Relaxed surfaces of BaPd2Sb (Pnma)

Miller indices refer to the conventional cell with roughly a = 8.1 Å, b = 7.2 Å, c = 6.8 Å. A slab's termination, or an adsorbate's site, needn't be the most stable one. Unless it was free, the lattice is the bulk crystal's, which may come from another functional.

A (101) slab with H added as an adsorbate (8 Ba, 1 H, 16 Pd and 8 Sb atoms), relaxed in r2SCAN with the first 16 atoms held:
33
Lattice="7.0628 0 0 0 10.5502 0 0 0 24.6613" pbc="T T F"
Ba 5.297 8.812 6.581
Ba 1.766 3.56 6.798
Sb 1.766 7.083 7.034
Pd 3.947 1.372 7.459
Pd 6.647 1.372 7.459
Sb 5.297 3.619 8.21
Pd 3.934 5.981 8.185
Pd 6.66 5.981 8.185
Sb 1.766 0.368 8.448
Pd 0.377 8.648 8.816
Pd 3.155 8.648 8.816
Pd 0.402 2.881 9.763
Pd 3.129 2.881 9.763
Sb 5.297 7.626 10.025
Ba 5.297 0.617 10.264
Ba 1.766 6.022 10.472
Ba 5.294 4.522 11.684
Ba 1.764 9.942 11.898
Sb 1.771 2.899 12.123
Pd 3.938 7.755 12.443
Pd 6.651 7.767 12.453
Pd 3.906 1.834 13.316
Pd 6.685 1.845 13.295
Sb 5.31 10.102 13.712
Sb 1.768 6.876 13.873
Pd 0.396 4.53 13.966
Pd 3.135 4.526 13.97
Pd 0.436 9.152 14.772
Pd 3.107 9.169 14.755
Sb 5.298 3.396 15.116
Ba 5.293 6.935 15.371
Ba 1.75 1.878 15.59
H 1.775 9.6 15.862

A (101) slab with CO added as an adsorbate (8 Ba, 1 C, 1 O, 16 Pd and 8 Sb atoms), relaxed in r2SCAN with the first 16 atoms held:
34
Lattice="7.0628 0 0 0 10.5502 0 0 0 24.6613" pbc="T T F"
Ba 5.297 8.812 6.581
Ba 1.766 3.56 6.798
Sb 1.766 7.083 7.034
Pd 3.947 1.372 7.459
Pd 6.647 1.372 7.459
Sb 5.297 3.619 8.21
Pd 3.934 5.981 8.185
Pd 6.66 5.981 8.185
Sb 1.766 0.368 8.448
Pd 0.377 8.648 8.816
Pd 3.155 8.648 8.816
Pd 0.402 2.881 9.763
Pd 3.129 2.881 9.763
Sb 5.297 7.626 10.025
Ba 5.297 0.617 10.264
Ba 1.766 6.022 10.472
Ba 5.295 4.501 11.667
Ba 1.763 9.953 11.885
Sb 1.767 2.887 12.11
Pd 3.942 7.781 12.489
Pd 6.657 7.767 12.491
Pd 3.896 1.828 13.319
Pd 6.695 1.834 13.31
Sb 5.302 10.101 13.744
Sb 1.771 6.861 13.845
Pd 0.38 4.545 13.94
Pd 3.15 4.541 13.945
Pd 0.457 9.197 14.827
Pd 3.08 9.212 14.825
Sb 5.298 3.376 15.118
Ba 5.296 6.872 15.36
Ba 1.763 2.246 15.702
C 1.766 9.841 16.19
O 1.763 10.3 17.289

A (101) slab (8 Ba, 16 Pd and 8 Sb atoms), relaxed in r2SCAN with the first 16 atoms held:
32
Lattice="7.0628 0 0 0 10.5502 0 0 0 24.6613" pbc="T T F"
Ba 5.297 8.812 6.581
Ba 1.766 3.56 6.798
Sb 1.766 7.083 7.034
Pd 3.947 1.372 7.459
Pd 6.647 1.372 7.459
Sb 5.297 3.619 8.21
Pd 3.934 5.981 8.185
Pd 6.66 5.981 8.185
Sb 1.766 0.368 8.448
Pd 0.377 8.648 8.816
Pd 3.155 8.648 8.816
Pd 0.402 2.881 9.763
Pd 3.129 2.881 9.763
Sb 5.297 7.626 10.025
Ba 5.297 0.617 10.264
Ba 1.766 6.022 10.472
Ba 5.295 4.529 11.679
Ba 1.764 9.929 11.898
Sb 1.767 2.921 12.137
Pd 3.935 7.648 12.398
Pd 6.664 7.64 12.4
Pd 3.908 1.907 13.345
Pd 6.684 1.912 13.338
Sb 5.301 10.195 13.713
Pd 0.403 4.576 13.966
Pd 3.127 4.572 13.969
Sb 1.77 6.93 13.96
Pd 0.414 9.174 14.698
Pd 3.121 9.181 14.693
Sb 5.298 3.471 15.115
Ba 5.297 6.99 15.359
Ba 1.76 1.725 15.574
